Relaxed structures from a DFT study of B on C's site at the Frank partial of interstitial type in C (Fd-3m)

They can include metastable forms and reference structures, such as a clean host or a free molecule. Learned potentials proposed many of the starting structures, and made any amorphous part.

The defect in the dipole's cell (BC623, charge +1), relaxed in r2SCAN:
624
Lattice="13.1884 -13.3421 0.0001 13.2961 13.3421 0.0001 0 0 10.0687" pbc="T T T"
C 16.675 -8.155 0.001
C 16.701 -6.629 0.023
C 12.283 -6.463 0.006
C 18.182 -6.257 0.043
C 9.329 -6.071 0.003
C 13.758 -5.964 0.017
C 9.31 -4.506 0.026
C 13.765 -4.425 0.039
C 10.788 -3.918 0.041
C 15.322 3.92 0.04
C 12.338 4.424 0.044
C 16.801 4.511 0.025
C 12.347 5.965 0.021
C 16.781 6.079 0.002
C 7.922 6.255 0.048
C 13.824 6.467 0.006
C 9.404 6.63 0.029
C 9.429 8.16 0.007
C 18.205 -4.697 0.054
C 19.682 -4.332 0.055
C 15.257 -3.959 0.051
C 19.727 -2.766 0.07
C 15.272 -2.398 0.071
C 10.776 -2.348 0.071
C 7.778 -1.943 0.081
C 16.766 -1.934 0.087
C 12.281 -1.82 0.073
C 12.29 -0.253 0.098
C 16.722 -0.311 0.114
C 13.793 0.254 0.087
C 13.818 1.821 0.075
C 9.318 1.924 0.121
C 18.308 1.946 0.06
C 15.331 2.348 0.067
C 10.82 2.39 0.09
C 6.37 2.743 0.089
C 10.842 3.956 0.062
C 6.423 4.324 0.068
C 7.898 4.691 0.065
C 18.158 0.178 0.206
C 9.325 0.307 0.185
C 7.849 -0.163 0.291
C 5.33 -0.903 1.009
C 3.876 -0.723 1.076
C 22.189 -0.697 1.142
C 3.867 0.713 1.098
C 22.189 0.735 1.121
C 20.715 0.93 1.087
C 2.533 1.259 1.149
C 12.996 -12.577 1.168
C 15.85 -10.584 1.208
C 11.588 -10.528 1.2
C 13.01 -10.008 1.211
C 8.639 -8.691 1.227
C 13.015 -8.494 1.236
C 10.094 -8.065 1.237
C 14.475 -8.014 1.248
C 7.136 -6.302 1.244
C 7.115 -4.748 1.246
C 4.119 -3.137 1.192
C 21.943 -3.103 1.235
C 23.436 -2.747 1.217
C 5.548 -2.39 1.184
C 23.543 -1.245 1.173
C 24.91 1.278 1.166
C 20.556 2.426 1.199
C 4.157 3.114 1.225
C 21.991 3.154 1.203
C 19 4.765 1.249
C 18.975 6.319 1.243
C 16.016 8.076 1.232
C 13.091 8.499 1.236
C 17.472 8.708 1.22
C 13.096 10.014 1.21
C 14.518 10.536 1.195
C 14.488 12.072 1.158
C 13.105 12.584 1.168
C 17.395 -8.727 1.258
C 18.911 -6.852 1.305
C 10.073 -6.535 1.258
C 14.491 -6.493 1.271
C 15.974 -6.063 1.285
C 11.542 -5.965 1.27
C 20.408 -4.936 1.303
C 15.992 -4.516 1.305
C 11.532 -4.42 1.294
C 17.479 -4.103 1.319
C 8.565 -4.035 1.288
C 13.023 -3.901 1.304
C 17.507 -2.524 1.335
C 8.531 -2.418 1.329
C 13.021 -2.348 1.325
C 14.527 -1.854 1.333
C 10.031 -1.832 1.341
C 11.562 1.848 1.349
C 16.084 1.831 1.341
C 13.073 2.344 1.33
C 17.602 2.412 1.325
C 13.08 3.9 1.307
C 17.553 4.041 1.289
C 8.619 4.094 1.333
C 14.575 4.421 1.293
C 10.108 4.511 1.315
C 5.697 4.936 1.305
C 14.567 5.97 1.269
C 10.13 6.062 1.291
C 11.614 6.495 1.275
C 16.037 6.544 1.255
C 7.195 6.853 1.306
C 11.63 8.018 1.251
C 8.708 8.734 1.265
C 19.035 -2.135 1.367
C 14.507 -0.287 1.352
C 10.056 -0.235 1.405
C 16.03 0.22 1.368
C 11.552 0.275 1.369
C 7.085 2.096 1.419
C 8.583 2.501 1.371
B 18.755 -0.53 1.488
C 7.12 0.436 1.663
C 5.732 -0.068 2.158
C 4.636 1.047 2.345
C 13.673 -12.065 2.428
C 3.355 -2.73 2.438
C 3.249 -1.244 2.366
C 21.434 -1.023 2.417
C 1.859 -0.754 2.403
C 24.246 -0.746 2.422
C 20.373 0.223 2.364
C 1.855 0.755 2.41
C 24.25 0.764 2.412
C 22.864 1.26 2.392
C 12.43 12.072 2.429
C 13.714 -10.526 2.463
C 10.871 -10.029 2.465
C 15.157 -10.047 2.473
C 10.841 -8.525 2.49
C 15.194 -8.547 2.501
C 16.676 -8.154 2.519
C 12.289 -7.986 2.501
C 7.872 -6.735 2.504
C 16.703 -6.626 2.541
C 12.284 -6.461 2.524
C 9.331 -6.069 2.521
C 13.761 -5.962 2.535
C 9.31 -4.505 2.543
C 6.379 -4.318 2.492
C 6.32 -2.761 2.478
C 21.234 -2.508 2.497
C 4.864 2.519 2.477
C 22.758 2.748 2.451
C 19.815 2.815 2.499
C 19.745 4.352 2.502
C 16.805 4.512 2.54
C 21.196 5.075 2.494
C 12.347 5.965 2.537
C 16.782 6.08 2.517
C 13.824 6.467 2.523
C 9.404 6.63 2.546
C 18.242 6.753 2.501
C 13.82 7.993 2.499
C 9.43 8.16 2.524
C 18.216 8.289 2.487
C 15.27 8.536 2.485
C 10.912 8.554 2.505
C 15.24 10.041 2.458
C 10.948 10.054 2.478
C 12.391 10.534 2.464
C 18.184 -6.253 2.561
C 18.209 -4.689 2.574
C 13.764 -4.423 2.558
C 19.684 -4.324 2.581
C 15.263 -3.96 2.569
C 10.789 -3.917 2.559
C 19.736 -2.748 2.592
C 15.252 -2.401 2.591
C 10.775 -2.348 2.589
C 7.778 -1.943 2.598
C 16.792 -1.93 2.607
C 12.283 -1.82 2.593
C 16.6 -0.412 2.613
C 12.289 -0.254 2.618
C 13.8 0.251 2.609
C 13.822 1.821 2.591
C 9.318 1.924 2.639
C 18.433 1.983 2.603
C 15.338 2.347 2.581
C 10.82 2.39 2.607
C 6.37 2.743 2.606
C 15.324 3.921 2.555
C 10.842 3.956 2.579
C 6.423 4.324 2.585
C 12.338 4.424 2.561
C 7.898 4.691 2.583
C 7.922 6.255 2.565
C 9.325 0.307 2.703
C 7.849 -0.163 2.809
C 18.833 0.318 2.791
C 5.33 -0.903 3.526
C 3.876 -0.723 3.593
C 3.867 0.713 3.615
C 22.287 0.746 3.644
C 20.87 0.978 3.623
C 13 -12.576 3.685
C 15.85 -10.584 3.725
C 11.592 -10.526 3.719
C 13.012 -10.006 3.728
C 8.648 -8.684 3.747
C 4.119 -3.136 3.709
C 23.446 -2.751 3.733
C 5.548 -2.39 3.701
C 23.58 -1.252 3.681
C 22.253 -0.696 3.654
C 2.533 1.259 3.666
C 24.918 1.28 3.685
C 20.6 2.444 3.734
C 4.157 3.115 3.742
C 22.008 3.166 3.729
C 16.016 8.076 3.749
C 17.472 8.708 3.737
C 13.097 10.014 3.727
C 14.519 10.536 3.711
C 14.49 12.072 3.675
C 13.108 12.584 3.684
C 17.395 -8.726 3.775
C 13.018 -8.491 3.754
C 10.099 -8.061 3.756
C 14.478 -8.011 3.765
C 18.912 -6.85 3.823
C 10.075 -6.533 3.776
C 14.494 -6.489 3.789
C 7.137 -6.3 3.762
C 15.979 -6.056 3.803
C 11.544 -5.963 3.788
C 20.41 -4.933 3.821
C 7.115 -4.747 3.763
C 16.001 -4.504 3.825
C 11.534 -4.418 3.812
C 17.493 -4.085 3.838
C 8.565 -4.035 3.806
C 13.027 -3.898 3.822
C 21.949 -3.105 3.754
C 8.531 -2.418 3.846
C 13.026 -2.345 3.847
C 16.105 1.835 3.831
C 13.075 2.344 3.846
C 17.611 2.424 3.838
C 13.082 3.9 3.823
C 17.556 4.046 3.802
C 14.576 4.421 3.808
C 10.108 4.511 3.832
C 19.001 4.77 3.768
C 5.698 4.937 3.822
C 14.567 5.97 3.785
C 10.13 6.062 3.808
C 18.976 6.321 3.762
C 11.615 6.495 3.791
C 16.037 6.544 3.771
C 7.196 6.854 3.824
C 11.631 8.018 3.767
C 13.092 8.499 3.753
C 8.711 8.733 3.781
C 17.535 -2.481 3.872
C 19.044 -2.079 3.914
C 14.539 -1.85 3.855
C 10.031 -1.832 3.86
C 14.532 -0.289 3.863
C 10.057 -0.235 3.922
C 16.114 0.234 3.872
C 11.555 0.274 3.888
C 11.564 1.847 3.865
C 7.085 2.096 3.936
C 8.583 2.501 3.888
C 8.619 4.094 3.85
C 19.089 -0.39 4.187
C 7.119 0.436 4.18
C 5.731 -0.068 4.675
C 20.439 0.103 4.745
C 13.674 -12.064 4.948
C 3.249 -1.243 4.884
C 21.498 -1.028 4.904
C 1.859 -0.754 4.921
C 24.259 -0.747 4.943
C 1.855 0.755 4.929
C 24.266 0.764 4.942
C 4.636 1.047 4.863
C 22.889 1.262 4.922
C 13.715 -10.526 4.982
C 10.877 -10.027 4.986
C 15.158 -10.046 4.99
C 10.844 -8.524 5.009
C 15.195 -8.546 5.019
C 16.677 -8.152 5.036
C 12.291 -7.984 5.019
C 7.871 -6.736 5.022
C 12.286 -6.459 5.041
C 9.331 -6.069 5.039
C 6.379 -4.318 5.01
C 6.32 -2.761 4.996
C 3.355 -2.73 4.955
C 21.249 -2.504 5.008
C 4.864 2.519 4.994
C 22.768 2.749 4.975
C 19.805 2.79 5.013
C 19.736 4.342 5.019
C 21.195 5.072 5.012
C 16.782 6.081 5.034
C 13.825 6.467 5.039
C 18.241 6.754 5.019
C 13.821 7.993 5.016
C 9.432 8.159 5.041
C 18.216 8.29 5.004
C 15.27 8.536 5.002
C 10.914 8.553 5.022
C 15.24 10.041 4.975
C 10.952 10.053 4.996
C 12.395 10.533 4.982
C 12.438 12.071 4.95
C 16.704 -6.624 5.058
C 18.186 -6.25 5.078
C 13.763 -5.959 5.053
C 18.212 -4.683 5.092
C 9.311 -4.505 5.061
C 13.771 -4.419 5.075
C 19.687 -4.316 5.097
C 10.789 -3.916 5.076
C 15.268 -3.949 5.087
C 19.743 -2.731 5.116
C 15.291 -2.385 5.112
C 10.778 -2.347 5.107
C 7.778 -1.943 5.116
C 16.8 -1.914 5.134
C 12.286 -1.819 5.11
C 12.299 -0.254 5.131
C 13.817 0.256 5.126
C 13.827 1.821 5.103
C 18.345 1.958 5.115
C 15.342 2.344 5.092
C 10.821 2.39 5.124
C 6.37 2.743 5.123
C 15.326 3.92 5.068
C 10.842 3.955 5.095
C 6.423 4.324 5.102
C 12.338 4.424 5.077
C 16.803 4.513 5.056
C 7.898 4.691 5.099
C 12.347 5.965 5.054
C 7.923 6.256 5.082
C 9.405 6.63 5.063
C 16.811 -0.305 5.182
C 9.325 0.307 5.219
C 9.318 1.923 5.155
C 7.849 -0.164 5.326
C 18.286 0.193 5.295
C 5.33 -0.903 6.044
C 3.875 -0.723 6.111
C 3.866 0.713 6.133
C 22.25 0.737 6.146
C 20.798 0.92 6.078
C 13.002 -12.577 6.208
C 15.85 -10.584 6.243
C 11.593 -10.526 6.239
C 13.013 -10.006 6.247
C 4.119 -3.136 6.227
C 5.548 -2.39 6.218
C 23.584 -1.252 6.203
C 22.257 -0.701 6.166
C 2.532 1.259 6.184
C 24.921 1.279 6.209
C 20.572 2.409 6.236
C 21.997 3.153 6.243
C 13.098 10.014 6.245
C 14.519 10.536 6.23
C 14.49 12.072 6.195
C 13.11 12.584 6.206
C 8.642 -8.692 6.264
C 17.396 -8.726 6.292
C 13.018 -8.492 6.272
C 10.096 -8.064 6.273
C 14.478 -8.012 6.283
C 18.912 -6.85 6.339
C 10.074 -6.534 6.293
C 14.494 -6.49 6.306
C 7.136 -6.302 6.279
C 15.978 -6.057 6.32
C 11.544 -5.963 6.305
C 20.41 -4.931 6.338
C 7.115 -4.747 6.28
C 16 -4.507 6.341
C 11.536 -4.417 6.328
C 8.564 -4.035 6.323
C 13.028 -3.896 6.338
C 21.951 -3.107 6.268
C 23.448 -2.751 6.251
C 4.157 3.115 6.259
C 13.081 3.9 6.338
C 17.547 4.047 6.32
C 14.574 4.421 6.324
C 10.109 4.511 6.349
C 18.996 4.766 6.284
C 5.698 4.937 6.339
C 14.567 5.969 6.301
C 10.13 6.062 6.325
C 18.974 6.319 6.279
C 11.615 6.495 6.309
C 16.036 6.545 6.288
C 7.196 6.855 6.34
C 11.632 8.018 6.285
C 16.016 8.076 6.266
C 13.092 8.499 6.27
C 8.713 8.733 6.297
C 17.471 8.708 6.255
C 17.489 -4.089 6.356
C 17.527 -2.496 6.388
C 8.532 -2.418 6.363
C 13.035 -2.341 6.361
C 19.024 -2.089 6.438
C 10.031 -1.832 6.376
C 14.545 -1.844 6.37
C 14.555 -0.272 6.388
C 10.058 -0.235 6.437
C 16.057 0.24 6.408
C 11.557 0.275 6.403
C 11.564 1.848 6.38
C 16.082 1.837 6.363
C 13.075 2.345 6.361
C 17.581 2.43 6.357
C 8.583 2.501 6.405
C 8.62 4.094 6.367
C 7.085 2.096 6.453
C 18.992 -0.426 6.679
C 7.119 0.436 6.697
C 5.731 -0.068 7.192
C 20.377 0.077 7.213
C 3.249 -1.244 7.402
C 21.47 -1.038 7.403
C 1.859 -0.754 7.44
C 1.854 0.755 7.448
C 4.636 1.047 7.38
C 22.858 1.255 7.431
C 13.672 -12.065 7.468
C 13.714 -10.527 7.5
C 10.87 -10.031 7.502
C 15.157 -10.047 7.508
C 10.841 -8.527 7.525
C 15.194 -8.547 7.536
C 12.289 -7.986 7.536
C 7.869 -6.738 7.538
C 6.379 -4.318 7.526
C 6.32 -2.761 7.513
C 3.354 -2.73 7.473
C 21.241 -2.511 7.52
C 24.252 -0.747 7.463
C 24.247 0.763 7.457
C 4.864 2.519 7.511
C 22.756 2.743 7.489
C 19.791 2.776 7.522
C 19.732 4.334 7.531
C 21.191 5.068 7.527
C 18.24 6.754 7.536
C 13.821 7.993 7.534
C 18.215 8.289 7.521
C 15.269 8.536 7.52
C 10.913 8.553 7.54
C 15.24 10.041 7.493
C 10.95 10.053 7.514
C 12.393 10.533 7.501
C 12.433 12.072 7.471
C 16.676 -8.154 7.553
C 16.703 -6.626 7.575
C 12.285 -6.461 7.558
C 18.185 -6.253 7.595
C 9.33 -6.07 7.555
C 13.761 -5.961 7.569
C 18.209 -4.69 7.607
C 9.311 -4.505 7.577
C 13.769 -4.421 7.591
C 19.683 -4.322 7.613
C 15.263 -3.953 7.604
C 10.789 -3.917 7.593
C 19.734 -2.74 7.632
C 15.283 -2.389 7.627
C 10.779 -2.347 7.622
C 7.778 -1.943 7.632
C 12.285 -1.819 7.625
C 12.298 -0.251 7.647
C 13.799 0.255 7.639
C 13.818 1.822 7.622
C 18.329 1.955 7.626
C 10.821 2.39 7.641
C 15.325 2.352 7.613
C 6.37 2.743 7.64
C 15.319 3.923 7.588
C 10.842 3.955 7.612
C 6.423 4.324 7.619
C 12.338 4.424 7.595
C 16.797 4.516 7.573
C 7.898 4.691 7.616
C 12.347 5.965 7.572
C 16.779 6.081 7.551
C 7.923 6.255 7.599
C 13.824 6.466 7.557
C 9.404 6.63 7.58
C 9.431 8.158 7.558
C 16.784 -1.923 7.651
C 16.774 -0.305 7.706
C 9.325 0.307 7.736
C 9.319 1.923 7.672
C 7.85 -0.164 7.842
C 18.252 0.166 7.815
C 5.33 -0.903 8.561
C 3.876 -0.723 8.628
C 20.762 0.913 8.595
C 12.993 -12.577 8.726
C 4.119 -3.137 8.744
C 5.548 -2.39 8.735
C 23.563 -1.25 8.719
C 22.226 -0.704 8.679
C 3.867 0.713 8.65
C 22.216 0.731 8.659
C 2.533 1.258 8.701
C 24.905 1.277 8.726
C 20.557 2.404 8.749
C 14.518 10.536 8.748
C 14.487 12.072 8.713
C 13.104 12.584 8.725
C 15.85 -10.585 8.76
C 11.587 -10.528 8.755
C 13.009 -10.008 8.764
C 8.637 -8.695 8.778
C 17.395 -8.727 8.809
C 13.015 -8.494 8.788
C 10.093 -8.067 8.789
C 14.476 -8.014 8.799
C 10.073 -6.536 8.809
C 14.491 -6.492 8.823
C 7.135 -6.303 8.795
C 15.975 -6.061 8.836
C 11.542 -5.965 8.821
C 7.114 -4.748 8.797
C 11.534 -4.419 8.845
C 8.564 -4.035 8.84
C 21.946 -3.109 8.784
C 23.441 -2.751 8.768
C 4.157 3.114 8.776
C 21.988 3.149 8.756
C 17.542 4.046 8.835
C 14.573 4.421 8.844
C 18.994 4.763 8.798
C 14.566 5.969 8.821
C 10.13 6.062 8.843
C 18.974 6.318 8.794
C 11.615 6.495 8.827
C 16.036 6.544 8.807
C 11.63 8.018 8.803
C 16.016 8.075 8.784
C 13.091 8.499 8.788
C 8.71 8.731 8.814
C 17.472 8.708 8.772
C 13.096 10.015 8.763
C 18.911 -6.853 8.856
C 20.409 -4.939 8.853
C 15.995 -4.512 8.857
C 17.482 -4.098 8.871
C 13.025 -3.899 8.855
C 17.514 -2.508 8.899
C 8.531 -2.418 8.88
C 13.029 -2.344 8.877
C 19.01 -2.102 8.95
C 10.031 -1.832 8.892
C 14.533 -1.848 8.885
C 14.532 -0.273 8.899
C 16.013 0.234 8.918
C 11.553 0.275 8.919
C 11.562 1.848 8.899
C 16.066 1.837 8.878
C 13.072 2.345 8.881
C 17.568 2.431 8.869
C 8.583 2.501 8.922
C 13.08 3.9 8.858
C 8.62 4.094 8.884
C 10.108 4.511 8.867
C 5.697 4.936 8.856
C 7.196 6.851 8.856
C 10.057 -0.235 8.955
C 7.086 2.096 8.97
C 18.95 -0.435 9.175
C 7.12 0.436 9.214
C 5.732 -0.068 9.709
C 20.331 0.061 9.739
C 3.249 -1.244 9.919
C 21.44 -1.04 9.927
C 4.637 1.047 9.897
C 13.672 -12.065 9.982
C 13.713 -10.527 10.016
C 10.866 -10.034 10.018
C 15.156 -10.047 10.025
C 10.838 -8.529 10.042
C 6.379 -4.319 10.043
C 6.32 -2.761 10.03
C 3.354 -2.731 9.99
C 21.232 -2.517 10.037
C 1.859 -0.754 9.956
C 24.233 -0.746 9.982
C 1.854 0.755 9.963
C 24.229 0.761 9.975
C 22.831 1.252 9.95
C 4.864 2.519 10.029
C 22.748 2.741 10.004
C 19.787 2.779 10.034
C 19.729 4.336 10.046
C 21.19 5.068 10.042
C 18.216 8.289 10.038
C 15.269 8.536 10.037
C 15.24 10.041 10.01
C 10.946 10.055 10.031
C 12.389 10.534 10.018
C 12.422 12.073 9.989
C 15.193 -8.548 10.053
C 12.287 -7.988 10.052
C 7.869 -6.738 10.054
C 18.241 6.752 10.053
C 13.82 7.993 10.051
C 10.911 8.554 10.058
